Relaxed point defects in Fe7Al (I4/mmm)

Each is one defect in a periodic cell, named by the atoms that it adds and removes. Nearby atoms may have rearranged, and its site needn't be the most stable one. Unless it was free, the lattice is the bulk crystal's, which may come from another functional.

One interstitial H atom (Al5Fe35H, net moment 88.4 μB), relaxed in r2SCAN with the lattice free:
41
Lattice="-4.0699 -12.2262 0.0004 0.0112 -20.3808 0.0006 6.1047 18.3392 5.7502" pbc="T T T"
Fe -2.102 -24.441 1.449
H -0.5 -3.557 1.42
Fe 0.006 -1.945 1.45
Fe -2.039 -20.35 1.455
Fe -0.001 -18.315 1.455
Fe -2.015 -16.284 1.458
Fe -0.005 -14.243 1.452
Fe -2.044 -12.203 1.452
Fe -0.005 -10.164 1.452
Fe -2.042 -8.126 1.453
Fe -0.002 -6.112 1.458
Fe 2.033 -14.243 2.823
Fe 2.03 -10.158 2.83
Fe 2.034 -6.094 2.827
Fe 2.031 -2.013 2.823
Fe 2.029 2.062 2.82
Fe 0.002 -20.348 2.878
Fe 0.002 -16.279 2.879
Fe -0.01 -12.204 2.874
Fe -0.005 -8.129 2.876
Fe 0.012 -4.072 2.929
Fe 2.035 -8.13 4.247
Fe 4.073 -6.088 4.245
Fe 4.069 -2.011 4.242
Fe 2.027 0.02 4.241
Fe 4.07 2.056 4.241
Fe 2.028 4.098 4.242
Fe 2.033 -12.202 4.252
Fe 2.033 -4.052 4.253
Fe 4.06 6.131 4.253
Fe 4.062 10.214 4.253
Fe 2.035 -14.237 5.724
Fe 2.036 -10.167 5.726
Al 4.073 -8.129 5.725
Fe 2.027 -6.093 5.725
Al 4.065 -4.04 5.719
Fe 2.032 -2.014 5.724
Al 4.063 0.023 5.722
Fe 2.05 2.04 5.677
Al 4.067 4.091 5.722
Al 4.063 8.173 5.729
